Relaxed crystal structures

Y3Fe2Mo2O13 (P1), relaxed in r2SCAN+U:
{"group": "P1", "cell": {"a": 6.711, "b": 7.234, "c": 10.6, "alpha": 93.66, "beta": 92.24, "gamma": 94.87}, "sites": [["Y", "1a", 0, 0, 0], ["Y", "1a", 0.037, 0.7578, 0.7024], ["Y", "1a", 0.1359, 0.2439, 0.7123], ["Y", "1a", 0.5006, 0.5015, 0.5004], ["Y", "1a", 0.5387, 0.2579, 0.2018], ["Y", "1a", 0.6357, 0.7445, 0.212], ["Fe", "1a", 0.3157, 0.4725, 0.9911], ["Fe", "1a", 0.3441, 0.0442, 0.4648], ["Fe", "1a", 0.8163, 0.9738, 0.4908], ["Fe", "1a", 0.843, 0.5436, 0.9633], ["Mo", "1a", 0.0534, 0.2048, 0.2659], ["Mo", "1a", 0.1194, 0.7103, 0.2592], ["Mo", "1a", 0.5509, 0.7086, 0.7657], ["Mo", "1a", 0.6207, 0.2134, 0.7597], ["O", "1a", 0.0228, 0.4721, 0.2488], ["O", "1a", 0.0767, 0.4901, 0.8785], ["O", "1a", 0.1059, 0.9775, 0.5562], ["O", "1a", 0.124, 0.0053, 0.8173], ["O", "1a", 0.1834, 0.9844, 0.2125], ["O", "1a", 0.225, 0.2664, 0.0911], ["O", "1a", 0.2917, 0.7172, 0.3926], ["O", "1a", 0.3078, 0.6097, 0.6527], ["O", "1a", 0.311, 0.673, 0.1359], ["O", "1a", 0.3129, 0.2653, 0.3649], ["O", "1a", 0.4118, 0.3122, 0.8442], ["O", "1a", 0.4138, 0.7115, 0.9004], ["O", "1a", 0.4193, 0.2335, 0.5986], ["O", "1a", 0.5242, 0.9746, 0.7485], ["O", "1a", 0.5762, 0.9886, 0.3791], ["O", "1a", 0.6063, 0.477, 0.0556], ["O", "1a", 0.6225, 0.5055, 0.3172], ["O", "1a", 0.6837, 0.4866, 0.7161], ["O", "1a", 0.7247, 0.7666, 0.5909], ["O", "1a", 0.7934, 0.2192, 0.8931], ["O", "1a", 0.8078, 0.1076, 0.1528], ["O", "1a", 0.8111, 0.1753, 0.6356], ["O", "1a", 0.8137, 0.7684, 0.8654], ["O", "1a", 0.9124, 0.8134, 0.3436], ["O", "1a", 0.9136, 0.2118, 0.4], ["O", "1a", 0.9189, 0.7307, 0.0984]]}

Li3Fe5Mo2O10 (P-1), relaxed in r2SCAN+U:
{"group": "P-1", "cell": {"a": 5.295, "b": 5.234, "c": 8.07, "alpha": 101.96, "beta": 109.88, "gamma": 98.42}, "sites": [["Fe", "1a", 0, 0, 0], ["Fe", "2i", 0.8146, 0.0095, 0.6046], ["Fe", "2i", 0.6106, 0.0028, 0.201], ["Mo", "2i", 0.3917, 0.5034, 0.295], ["Li", "2i", 0.2014, 0.5029, 0.9013], ["Li", "1g", 0, 0.5, 0.5], ["O", "2i", 0.3866, 0.2385, 0.0539], ["O", "2i", 0.2177, 0.2383, 0.644], ["O", "2i", 0.0016, 0.2469, 0.2329], ["O", "2i", 0.8123, 0.2351, 0.8475], ["O", "2i", 0.6007, 0.261, 0.4514]]}

Li3Fe5Mo2O10 (P-1), relaxed in r2SCAN+U:
{"group": "P-1", "cell": {"a": 5.282, "b": 6.083, "c": 6.715, "alpha": 102.21, "beta": 75.13, "gamma": 107.8}, "sites": [["Fe", "1c", 0, 0.5, 0], ["Fe", "2i", 0.1985, 0.2045, 0.605], ["Fe", "2i", 0.3958, 0.3964, 0.2127], ["Mo", "2i", 0.5932, 0.1002, 0.8009], ["Li", "2i", 0.8196, 0.3019, 0.3958], ["Li", "1a", 0, 0, 0], ["O", "2i", 0.2873, 0.791, 0.9026], ["O", "2i", 0.9, 0.4043, 0.7149], ["O", "2i", 0.7075, 0.6929, 0.0851], ["O", "2i", 0.1036, 0.082, 0.2994], ["O", "1f", 0.5, 0, 0.5], ["O", "1h", 0.5, 0.5, 0.5]]}

Ca2Fe2Mo3O9 (Cm), relaxed in r2SCAN+U:
{"group": "Cm", "cell": {"a": 10.329, "b": 3.104, "c": 11.875, "beta": 104.07}, "sites": [["Fe", "2a", 0, 0, 0], ["Fe", "2a", 0.85, 0, 0.4355], ["Mo", "2a", 0.1496, 0, 0.5582], ["Mo", "2a", 0.761, 0, 0.1231], ["Mo", "2a", 0.2405, 0, 0.8817], ["Ca", "2a", 0.5523, 0, 0.2812], ["Ca", "2a", 0.4475, 0, 0.7173], ["O", "2a", 0.6313, 0, 0.9462], ["O", "2a", 0.3725, 0, 0.0618], ["O", "2a", 0.1311, 0, 0.155], ["O", "2a", 0.8685, 0, 0.846], ["O", "2a", 0.8897, 0, 0.2866], ["O", "2a", 0.109, 0, 0.7215], ["O", "2a", 0.2112, 0, 0.3997], ["O", "2a", 0.7976, 0, 0.5931], ["O", "2a", 0.9949, 0.5, 0.5009]]}

Tl3Fe2Mo2O13 (Cm), relaxed in r2SCAN+U:
{"group": "Cm", "cell": {"a": 12.798, "b": 7.377, "c": 7.136, "beta": 126.49}, "sites": [["Fe", "2a", 0, 0, 0], ["Fe", "2a", -0.0209, 0, 0.4657], ["Mo", "4b", 0.2374, 0.2531, -0.0392], ["Tl", "2a", 0.5163, 0, 0.0868], ["Tl", "4b", 0.2779, 0.2356, 0.4805], ["O", "2a", 0.3674, 0, 0.6767], ["O", "2a", 0.8957, 0, 0.6315], ["O", "2a", 0.0522, 0, 0.3187], ["O", "4b", 0.1278, 0.1928, 0.0945], ["O", "4b", 0.8492, 0.1891, 0.8923], ["O", "2a", 0.2927, 0, 0.0279], ["O", "2a", 0.6807, 0, 0.9262], ["O", "4b", 0.0949, 0.1872, 0.6866], ["O", "4b", 0.8629, 0.1979, 0.2891]]}

Li2Fe3Mo3O8 (C2/m), relaxed in r2SCAN+U:
{"group": "C2/m", "cell": {"a": 10.592, "b": 6.324, "c": 6.185, "beta": 125.36}, "sites": [["Fe", "2a", 0, 0, 0], ["Fe", "2d", 0, 0.5, 0.5], ["Fe", "2b", 0, 0.5, 0], ["Mo", "2c", 0, 0, 0.5], ["Mo", "4e", 0.25, 0.25, 0], ["Li", "4f", 0.25, 0.25, 0.5], ["O", "4i", 0.2453, 0, 0.7578], ["O", "4i", 0.2628, 0, 0.2495], ["O", "8j", 0.9991, 0.2337, 0.749]]}

Na3Fe5Mo2O10 (P-1), relaxed in r2SCAN+U:
{"group": "P-1", "cell": {"a": 5.46, "b": 5.406, "c": 8.227, "alpha": 102.28, "beta": 110.32, "gamma": 99.07}, "sites": [["Fe", "1a", 0, 0, 0], ["Fe", "2i", 0.8086, 0.0101, 0.603], ["Fe", "2i", 0.6057, 0.0032, 0.2026], ["Mo", "2i", 0.3911, 0.5011, 0.2976], ["Na", "2i", 0.2118, 0.5033, 0.9021], ["Na", "1g", 0, 0.5, 0.5], ["O", "2i", 0.3812, 0.2209, 0.0613], ["O", "2i", 0.2322, 0.2223, 0.6443], ["O", "2i", 0.0134, 0.2293, 0.2326], ["O", "2i", 0.7989, 0.2278, 0.8357], ["O", "2i", 0.5832, 0.2602, 0.451]]}

RbFeMo2O8 (P-3), relaxed in r2SCAN+U:
{"group": "P-3", "cell": {"a": 5.603, "c": 7.579}, "sites": [["Rb", "1a", 0, 0, 0], ["Fe", "1b", 0, 0, 0.5], ["Mo", "2d", "1/3", "2/3", 0.2726], ["O", "2d", "1/3", "2/3", 0.0454], ["O", "6g", 0.2229, 0.8986, 0.3443]]}
